Relaxed structures: Pm-3m CoAl(110) on Fm-3m ThN(111)

8 cells of CoAl(110) on 8 of ThN(111), with [1-11] along [2-31]; the film is strained by +4.2% and −1.3% in the plane and −0.3% along its normal. The learned potential PET-MAD placed the film on the substrate, for up to three pairs of terminations. DFT then relaxed up to 6 Å on each side of the interface, with the rest of the substrate held and the rest of the film rigid, and the same atoms of each slab alone.

The interface (48 Al, 48 Co, 32 N and 32 Th atoms), relaxed in r2SCAN+rVV10:
160
Lattice="-1.8245 9.4804 0 -9.1225 -3.1601 0 0 0 35.84" pbc="T T F"
N -7.303 -2.106 6.782
N -9.128 1.055 6.782
N -5.479 1.055 6.782
N -1.83 1.055 6.782
N -7.303 4.215 6.782
N -3.655 4.215 6.782
N -5.479 7.375 6.782
N -1.83 7.375 6.782
Th -7.301 0.002 7.547
Th -3.652 0.002 7.547
Th -0.003 0.002 7.547
Th -9.125 3.162 7.547
Th -5.476 3.162 7.547
Th -1.827 3.162 7.547
Th -7.301 6.322 7.547
Th -3.652 6.322 7.547
N -9.123 -1.052 9.415
N -5.474 -1.052 9.415
N -7.299 2.108 9.415
N -3.65 2.108 9.415
N -9.123 5.268 9.415
N -5.474 5.268 9.415
N -1.825 5.268 9.415
N -3.65 8.428 9.415
Th -7.3 -2.106 10.664
Th -9.125 1.054 10.664
Th -5.476 1.054 10.664
Th -1.827 1.054 10.664
Th -7.3 4.214 10.664
Th -3.651 4.214 10.664
Th -5.476 7.374 10.664
Th -1.827 7.374 10.664
N -7.313 -0.002 12.1
N -3.642 0.028 12.095
N -0.003 0.001 12.107
N -5.471 3.145 12.088
N -1.801 3.142 12.11
N -9.138 3.156 12.108
N -7.314 6.315 12.095
N -3.627 6.322 12.1
Th -5.444 -1.058 13.641
Th -5.472 5.277 13.623
Th -9.113 -1.057 13.695
Th -7.292 2.093 13.66
Th -3.645 2.129 13.665
Th -9.12 5.238 13.669
Th -1.831 5.253 13.687
Th -3.649 8.429 13.673
N -7.258 -2.132 15.119
N -5.459 1.06 15.127
N -1.81 1.067 15.063
N -7.31 4.207 15.119
N -1.829 7.328 15.128
N -5.477 7.401 15.144
N -9.118 1.048 15.165
N -3.61 4.21 15.166
Th -7.208 -0.088 16.547
Th -5.5 3.223 16.496
Th -7.264 6.288 16.51
Th -3.616 0.107 16.553
Th -9.1 3.065 16.581
Th -3.741 6.364 16.558
Th -1.822 9.424 16.576
Th -1.796 3.106 16.651
Co -8.08 -2.646 19.133
Co -6.099 -0.718 19.101
Co -4.038 1.245 19.108
Co -6.975 4.045 19.073
Co -4.961 5.941 19.103
Co -2.865 7.953 19.066
Al -8.656 -0.342 19.237
Al -1.578 0.855 19.156
Al -6.533 1.666 19.187
Co -9.03 2.032 19.154
Al -2.333 5.586 19.212
Al -3.602 -1.2 19.254
Co -1.981 3.23 19.309
Al -4.402 3.64 19.277
Al -9.466 4.485 19.25
Al -7.449 6.407 19.413
Al -5.057 0.259 21.124
Al -7.991 3.04 21.129
Al -3.893 6.968 21.121
Al -1.863 8.965 21.118
Al -7.103 -1.69 21.171
Co -2.542 -0.143 21.19
Co -7.544 0.658 21.201
Co -0.5 1.833 21.203
Al -3.021 2.213 21.178
Co -5.514 2.638 21.21
Al -0.916 4.227 21.191
Co -3.437 4.62 21.227
Al -5.946 4.995 21.162
Co -1.38 6.597 21.201
Co -8.477 5.402 21.263
Co -6.392 7.373 21.273
Co -2.873 7.967 23.144
Co -8.129 -2.7 23.158
Al -3.546 -1.115 23.182
Co -6.063 -0.72 23.163
Al -8.576 -0.331 23.167
Al -1.509 0.852 23.167
Co -4.024 1.246 23.157
Al -6.527 1.646 23.168
Co -9.027 2.046 23.158
Co -1.965 3.224 23.16
Al -4.477 3.623 23.173
Co -6.986 4.015 23.163
Al -9.497 4.409 23.183
Al -2.418 5.6 23.174
Co -4.92 5.993 23.164
Al -7.435 6.387 23.193
Co -2.533 -0.131 25.143
Co -7.551 0.659 25.143
Co -0.481 1.844 25.143
Co -5.498 2.634 25.143
Co -3.446 4.609 25.143
Co -8.463 5.399 25.143
Co -1.393 6.584 25.143
Co -6.41 7.374 25.143
Al -7.095 -1.711 25.151
Al -5.043 0.264 25.151
Al -2.99 2.239 25.151
Al -8.007 3.029 25.151
Al -0.938 4.214 25.151
Al -5.955 5.004 25.151
Al -3.902 6.979 25.151
Al -1.85 8.954 25.151
Co -8.122 -2.699 27.093
Al -3.561 -1.118 27.134
Co -6.069 -0.724 27.093
Al -8.579 -0.328 27.134
Al -1.509 0.857 27.134
Co -4.016 1.251 27.093
Al -6.526 1.647 27.134
Co -9.034 2.041 27.093
Co -1.964 3.226 27.093
Al -4.473 3.622 27.134
Co -6.981 4.016 27.093
Al -9.491 4.412 27.134
Al -2.421 5.597 27.134
Co -4.929 5.991 27.093
Al -7.438 6.387 27.134
Co -2.876 7.966 27.093
Co -2.533 -0.131 29.015
Co -7.55 0.659 29.015
Co -0.48 1.844 29.015
Co -5.497 2.634 29.015
Co -3.445 4.609 29.015
Co -8.462 5.399 29.015
Co -1.392 6.584 29.015
Co -6.41 7.374 29.015
Al -7.096 -1.709 29.163
Al -5.044 0.266 29.163
Al -2.991 2.241 29.163
Al -8.008 3.031 29.163
Al -0.939 4.216 29.163
Al -5.956 5.006 29.163
Al -3.903 6.981 29.163
Al -1.851 8.957 29.163

The strained slab of Pm-3m CoAl(110) alone (48 Al and 48 Co atoms), relaxed in r2SCAN+rVV10:
96
Lattice="-1.8245 9.4804 0 -9.1225 -3.1601 0 0 0 23.04" pbc="T T F"
Al -3.541 -1.129 6.483
Al -8.558 -0.339 6.483
Al -1.488 0.846 6.483
Al -6.506 1.636 6.483
Al -4.453 3.611 6.483
Al -9.471 4.401 6.483
Al -2.401 5.586 6.483
Al -7.418 6.376 6.483
Co -8.102 -2.709 6.65
Co -6.049 -0.734 6.65
Co -3.997 1.241 6.65
Co -9.014 2.031 6.65
Co -1.944 3.216 6.65
Co -6.961 4.006 6.65
Co -4.909 5.981 6.65
Co -2.857 7.956 6.65
Al -7.076 -1.722 8.539
Al -5.023 0.253 8.539
Al -2.971 2.228 8.539
Al -7.988 3.018 8.539
Al -0.918 4.203 8.539
Al -5.935 4.993 8.539
Al -3.883 6.968 8.539
Al -1.83 8.944 8.539
Co -2.515 -0.142 8.567
Co -7.532 0.648 8.568
Co -0.462 1.833 8.568
Co -5.479 2.623 8.568
Co -3.427 4.598 8.568
Co -8.444 5.388 8.568
Co -1.374 6.573 8.568
Co -6.392 7.363 8.568
Co -8.102 -2.71 10.533
Al -3.541 -1.13 10.524
Co -6.05 -0.735 10.533
Al -8.558 -0.34 10.524
Al -1.488 0.845 10.524
Co -3.997 1.24 10.533
Al -6.506 1.635 10.524
Co -9.014 2.03 10.533
Co -1.944 3.215 10.533
Al -4.453 3.611 10.524
Co -6.962 4.005 10.533
Al -9.471 4.4 10.524
Al -2.401 5.585 10.524
Co -4.909 5.98 10.533
Al -7.418 6.376 10.524
Co -2.857 7.956 10.533
Al -7.076 -1.723 12.514
Co -2.514 -0.143 12.506
Al -5.024 0.252 12.514
Co -7.532 0.647 12.506
Co -0.462 1.832 12.506
Al -2.971 2.227 12.514
Co -5.479 2.623 12.506
Al -7.989 3.017 12.514
Al -0.919 4.202 12.514
Co -3.427 4.598 12.506
Al -5.936 4.992 12.514
Co -8.444 5.388 12.506
Co -1.374 6.573 12.506
Al -3.883 6.968 12.514
Co -6.391 7.363 12.506
Al -1.831 8.943 12.514
Co -8.103 -2.71 14.456
Al -3.542 -1.13 14.496
Co -6.05 -0.735 14.456
Al -8.56 -0.34 14.496
Al -1.49 0.845 14.496
Co -3.998 1.24 14.456
Al -6.507 1.635 14.496
Co -9.015 2.03 14.456
Co -1.945 3.215 14.456
Al -4.455 3.61 14.496
Co -6.962 4.005 14.456
Al -9.472 4.4 14.496
Al -2.402 5.585 14.496
Co -4.91 5.98 14.456
Al -7.419 6.375 14.496
Co -2.857 7.955 14.456
Co -2.514 -0.143 16.378
Co -7.531 0.647 16.378
Co -0.461 1.832 16.378
Co -5.479 2.622 16.378
Co -3.426 4.598 16.378
Co -8.443 5.388 16.378
Co -1.374 6.573 16.378
Co -6.391 7.363 16.378
Al -7.077 -1.72 16.526
Al -5.025 0.255 16.526
Al -2.972 2.23 16.526
Al -7.989 3.02 16.526
Al -0.92 4.205 16.526
Al -5.937 4.995 16.526
Al -3.884 6.97 16.526
Al -1.832 8.945 16.526

The interface (48 Al, 48 Co, 32 N and 32 Th atoms), relaxed in r2SCAN+rVV10:
160
Lattice="-1.8245 9.4804 0 -9.1225 -3.1601 0 0 0 34.56" pbc="T T F"
Th -9.114 -1.054 6.557
Th -5.465 -1.054 6.557
Th -7.29 2.107 6.557
Th -3.64 2.107 6.557
Th -9.114 5.267 6.557
Th -5.465 5.267 6.557
Th -1.816 5.267 6.557
Th -3.64 8.427 6.557
N -7.293 -2.109 7.918
N -9.118 1.051 7.918
N -5.469 1.051 7.918
N -1.82 1.051 7.918
N -7.293 4.212 7.918
N -3.644 4.212 7.918
N -5.469 7.372 7.918
N -1.82 7.372 7.918
Th -7.297 -0.003 9.404
Th -3.648 -0.003 9.404
Th -9.121 3.157 9.404
Th -5.473 3.157 9.404
Th -1.824 3.157 9.404
Th -7.297 6.318 9.404
Th -3.648 6.317 9.404
Th -1.824 9.478 9.404
N -9.12 -1.055 10.893
N -5.471 -1.055 10.893
N -7.296 2.105 10.893
N -3.647 2.105 10.893
N -9.12 5.265 10.893
N -5.471 5.265 10.893
N -1.822 5.265 10.893
N -3.647 8.425 10.893
Th -7.288 -2.102 12.323
Th -9.123 1.048 12.312
Th -5.478 1.063 12.328
Th -7.296 4.219 12.329
Th -3.648 4.21 12.344
Th -5.474 7.376 12.34
Th -1.826 7.372 12.339
Th -1.825 1.052 12.365
N -7.274 -0.002 13.826
N -1.822 3.188 13.85
N -3.682 -0.006 13.857
N -5.444 3.129 13.867
N -9.165 3.225 13.86
N -10.884 6.258 13.854
N -3.631 6.321 13.867
N -7.332 6.382 13.901
Th -7.372 2.126 15.325
Th -1.78 5.215 15.324
Th -9.053 -1.07 15.373
Th -5.447 -0.996 15.357
Th -9.142 5.322 15.419
Th -5.455 5.285 15.419
Th -3.708 2.113 15.481
Th -3.655 8.378 15.469
N -1.819 1.076 16.002
N -7.327 4.259 16.122
N -9.181 0.949 16.599
N -5.639 7.33 16.604
N -3.489 4.261 16.688
N -7.018 -2.061 16.793
N -5.829 1.119 16.827
N -2.017 7.162 16.85
Al -1.809 1.034 17.962
Co -8.383 -2.373 18.143
Al -3.779 -0.934 18.148
Co -6.403 -0.498 18.073
Co -9.374 2.2 18.108
Co -2.331 3.452 18.139
Co -7.327 4.235 18.057
Al -8.896 -0.065 18.232
Co -4.412 1.309 18.161
Al -4.761 3.857 18.207
Al -2.809 5.83 18.155
Co -5.217 6.256 18.229
Al -7.72 6.594 18.169
Al -6.822 1.905 18.293
Al -9.856 4.587 18.282
Co -3.116 8.187 18.284
Al -7.39 -1.486 20.15
Co -2.825 0.093 20.122
Co -0.822 2.06 20.101
Al -3.319 2.447 20.088
Al -8.336 3.247 20.123
Al -1.272 4.436 20.12
Al -6.28 5.228 20.12
Al -2.132 9.195 20.149
Al -5.37 0.466 20.165
Co -7.862 0.878 20.177
Co -5.822 2.87 20.172
Co -3.784 4.84 20.172
Co -8.753 5.619 20.157
Co -1.694 6.781 20.202
Al -4.206 7.203 20.175
Co -6.734 7.605 20.15
Co -8.433 -2.473 22.121
Al -3.869 -0.891 22.12
Co -6.388 -0.501 22.137
Al -8.909 -0.112 22.121
Al -1.825 1.08 22.115
Co -4.33 1.478 22.114
Al -6.846 1.87 22.138
Co -9.346 2.254 22.126
Co -2.29 3.442 22.106
Al -4.79 3.848 22.133
Co -7.294 4.24 22.123
Al -9.793 4.631 22.134
Al -2.735 5.813 22.141
Co -5.25 6.218 22.133
Al -7.744 6.612 22.129
Co -3.183 8.193 22.129
Al -7.411 -1.488 24.111
Co -2.849 0.092 24.103
Al -5.359 0.487 24.111
Co -7.867 0.882 24.103
Co -0.797 2.067 24.103
Al -3.306 2.462 24.111
Co -5.814 2.857 24.103
Al -8.323 3.252 24.111
Al -1.254 4.437 24.111
Co -3.762 4.832 24.103
Al -6.271 5.227 24.111
Co -8.779 5.622 24.103
Co -1.709 6.807 24.103
Al -4.218 7.202 24.111
Co -6.726 7.597 24.103
Al -2.166 9.177 24.111
Co -8.438 -2.476 26.053
Al -3.877 -0.896 26.093
Co -6.385 -0.501 26.053
Al -8.895 -0.105 26.093
Al -1.825 1.08 26.093
Co -4.333 1.474 26.053
Al -6.842 1.87 26.093
Co -9.35 2.264 26.053
Co -2.28 3.449 26.053
Al -4.79 3.845 26.093
Co -7.297 4.239 26.053
Al -9.807 4.635 26.093
Al -2.737 5.82 26.093
Co -5.245 6.214 26.053
Al -7.754 6.61 26.093
Co -3.192 8.189 26.053
Co -2.849 0.092 27.975
Co -7.866 0.882 27.975
Co -0.796 2.067 27.975
Co -5.814 2.857 27.975
Co -3.761 4.832 27.975
Co -8.778 5.622 27.975
Co -1.708 6.807 27.975
Co -6.726 7.597 27.975
Al -7.412 -1.486 28.123
Al -5.36 0.489 28.123
Al -3.307 2.464 28.123
Al -8.325 3.254 28.123
Al -1.255 4.439 28.123
Al -6.272 5.229 28.123
Al -4.219 7.204 28.123
Al -2.167 9.18 28.123
